Relaxed structures from a DFT study of Zn on Si's site next to Zn on Si's site in Si (Fd-3m)

They can include metastable forms, forms that only their symmetry keeps from distorting, and reference structures, such as a clean host or a free molecule. Many lattices were held, and may come from another functional. Learned potentials proposed many of the starting structures, and made any amorphous part.

A supercell with the defect (214 Si and 2 Zn atoms, charge +1, net moment 1 μB), relaxed in HSE06:
216
Lattice="16.3327 0 0 0 0 16.3327 0 -16.3327 0" pbc="T T T"
Si 0.663 -15.67 0.664
Si 6.11 -15.661 0.67
Si 11.565 -15.655 0.678
Si 3.394 -12.946 0.671
Si 8.838 -12.936 0.677
Si 14.291 -12.928 0.679
Si 0.679 -10.212 0.681
Si 6.119 -10.216 0.678
Si 11.565 -10.213 0.681
Si 3.4 -7.49 0.678
Si 8.842 -7.491 0.681
Si 14.283 -7.514 0.706
Si 0.672 -4.802 0.713
Si 6.125 -4.763 0.679
Si 11.542 -4.772 0.706
Si 3.385 -2.06 0.663
Si 14.255 -2.051 0.714
Si 8.842 -2.042 0.681
Si 4.76 -14.296 2.036
Si 10.202 -14.291 2.042
Si 15.645 -14.291 2.043
Si 2.042 -11.576 2.036
Si 7.483 -11.572 2.043
Si 12.927 -11.569 2.045
Si 4.763 -8.852 2.043
Si 10.208 -8.848 2.045
Si 7.485 -6.127 2.045
Si 12.929 -6.127 2.047
Si 4.763 -3.409 2.043
Si 2.032 -0.691 2.033
Si 7.477 -0.68 2.035
Si 15.654 -8.863 2.055
Si 2.048 -6.15 2.069
Si 10.19 -3.4 2.057
Si 15.65 -3.406 2.053
Si 12.906 -0.674 2.069
Si 3.397 -15.657 3.391
Si 8.839 -15.655 3.397
Si 14.289 -15.653 3.405
Si 0.682 -12.932 3.4
Si 6.121 -12.934 3.398
Si 11.565 -12.934 3.398
Si 3.401 -10.214 3.398
Si 8.844 -10.211 3.401
Si 14.286 -10.214 3.409
Si 0.675 -7.501 3.416
Si 6.122 -7.489 3.4
Si 11.567 -7.489 3.408
Si 3.402 -4.766 3.405
Si 8.839 -4.769 3.411
Si 14.288 -4.767 3.409
Si 0.678 -2.043 3.405
Si 6.122 -2.041 3.399
Si 11.554 -2.047 3.416
Si 2.043 -14.293 4.759
Si 7.485 -14.29 4.762
Si 12.927 -14.287 4.767
Si 4.765 -11.57 4.762
Si 10.208 -11.569 4.765
Si 15.652 -11.568 4.765
Si 2.046 -8.856 4.767
Si 7.486 -8.847 4.767
Si 12.931 -8.847 4.77
Si 4.767 -6.127 4.767
Si 10.209 -6.125 4.77
Si 15.652 -6.127 4.768
Si 2.042 -3.404 4.765
Si 7.485 -3.402 4.765
Si 12.927 -3.403 4.769
Si 4.761 -0.678 4.757
Si 10.199 -0.675 4.767
Si 15.651 -0.681 4.766
Si 6.123 -15.651 6.119
Si 11.565 -15.651 6.121
Si 0.681 -15.649 6.12
Si 3.403 -12.931 6.119
Si 8.845 -12.93 6.122
Si 14.286 -12.922 6.121
Si 0.682 -10.208 6.124
Si 6.124 -10.209 6.122
Si 11.567 -10.207 6.126
Si 3.405 -7.491 6.121
Si 8.847 -7.487 6.126
Si 14.29 -7.483 6.13
Si 0.68 -4.764 6.122
Si 6.133 -4.769 6.121
Si 11.571 -4.765 6.13
Si 3.404 -2.04 6.12
Si 8.848 -2.042 6.124
Si 14.29 -2.041 6.123
Si 4.766 -14.288 7.481
Si 10.21 -14.288 7.487
Si 15.658 -14.276 7.473
Si 2.047 -11.563 7.478
Si 7.488 -11.566 7.487
Si 12.933 -11.561 7.491
Si 4.767 -8.844 7.489
Si 10.211 -8.842 7.491
Si 15.651 -8.844 7.489
Si 2.043 -6.125 7.482
Si 7.493 -6.123 7.492
Si 12.935 -6.119 7.497
Si 4.779 -3.396 7.472
Si 10.21 -3.404 7.489
Si 15.653 -3.4 7.483
Si 2.045 -0.676 7.479
Si 7.493 -0.675 7.478
Si 12.93 -0.679 7.483
Si 8.847 -15.65 8.843
Si 3.405 -15.65 8.84
Si 14.285 -15.627 8.819
Si 0.679 -12.913 8.832
Si 6.125 -12.929 8.843
Si 11.569 -12.923 8.845
Si 3.406 -10.209 8.842
Si 8.849 -10.205 8.845
Si 0.687 -7.485 8.846
Si 6.131 -7.487 8.845
Si 3.428 -4.77 8.818
Si 0.683 -2.038 8.834
Si 6.142 -2.043 8.833
Si 11.569 -2.037 8.845
Si 14.291 -10.2 8.854
Si 11.573 -7.48 8.853
Si 8.857 -4.765 8.854
Si 14.3 -4.754 8.855
Si 2.05 -14.263 10.182
Si 7.488 -14.287 10.207
Si 12.934 -14.288 10.21
Si 4.768 -11.565 10.206
Si 10.213 -11.561 10.211
Si 15.654 -11.565 10.207
Si 2.042 -8.849 10.209
Si 7.494 -8.841 10.211
Si 12.938 -8.831 10.218
Si 4.768 -6.122 10.21
Si 10.224 -6.116 10.218
Si 15.668 -6.107 10.224
Si 2.078 -3.393 10.174
Si 7.491 -3.403 10.207
Si 12.949 -3.384 10.225
Si 4.79 -0.672 10.182
Si 10.207 -0.682 10.209
Si 15.661 -0.643 10.174
Si 0.682 -15.617 11.527
Si 0.784 -4.78 11.529
Si 3.437 -2.042 11.528
Si 14.278 -1.939 11.532
Si 6.129 -15.651 11.565
Si 11.552 -15.636 11.56
Si 3.405 -12.925 11.564
Si 8.845 -12.921 11.563
Si 14.292 -12.924 11.568
Si 0.68 -10.208 11.57
Si 6.132 -10.209 11.562
Si 11.574 -10.199 11.571
Si 3.42 -7.505 11.561
Si 8.857 -7.48 11.569
Si 14.299 -7.468 11.585
Si 6.131 -4.763 11.568
Si 11.588 -4.755 11.585
Si 8.847 -2.042 11.57
Zn 15.521 -3.534 12.835
Si 2.067 -0.654 12.819
Si 4.768 -14.287 12.922
Si 10.198 -14.282 12.936
Si 15.656 -14.287 12.926
Si 2.042 -11.569 12.928
Si 7.486 -11.567 12.933
Si 12.931 -11.564 12.931
Si 4.774 -8.858 12.936
Si 10.209 -8.846 12.932
Si 15.652 -8.848 12.933
Si 2.064 -6.146 12.94
Si 7.491 -6.125 12.93
Si 4.769 -3.399 12.927
Si 10.208 -3.403 12.932
Si 7.486 -0.68 12.928
Si 12.909 -0.657 12.94
Si 12.942 -6.113 12.964
Si 3.391 -15.665 14.258
Si 8.842 -15.653 14.291
Si 14.268 -15.631 14.281
Si 0.68 -12.929 14.289
Si 6.124 -12.932 14.288
Si 11.56 -12.919 14.286
Si 3.401 -10.212 14.291
Si 8.847 -10.209 14.289
Si 14.291 -10.208 14.293
Si 0.676 -7.49 14.295
Si 6.136 -7.494 14.285
Si 11.565 -7.491 14.299
Si 3.424 -4.787 14.281
Si 8.846 -4.763 14.293
Si 6.125 -2.041 14.289
Si 11.564 -2.045 14.294
Si 14.265 -4.79 14.401
Zn 0.813 -1.912 14.389
Si 2.033 -14.309 15.636
Si 4.745 -0.69 15.637
Si 7.477 -14.296 15.651
Si 12.913 -14.273 15.66
Si 4.758 -11.579 15.652
Si 10.2 -11.569 15.659
Si 15.652 -11.568 15.65
Si 2.041 -8.852 15.654
Si 7.487 -8.856 15.658
Si 12.927 -8.852 15.657
Si 15.651 -6.16 15.694
Si 4.781 -6.142 15.66
Si 10.204 -6.127 15.655
Si 2.056 -3.507 15.689
Si 7.485 -3.402 15.65
Si 12.895 -3.403 15.694
Si 10.202 -0.681 15.654
Si 15.549 -0.665 15.69
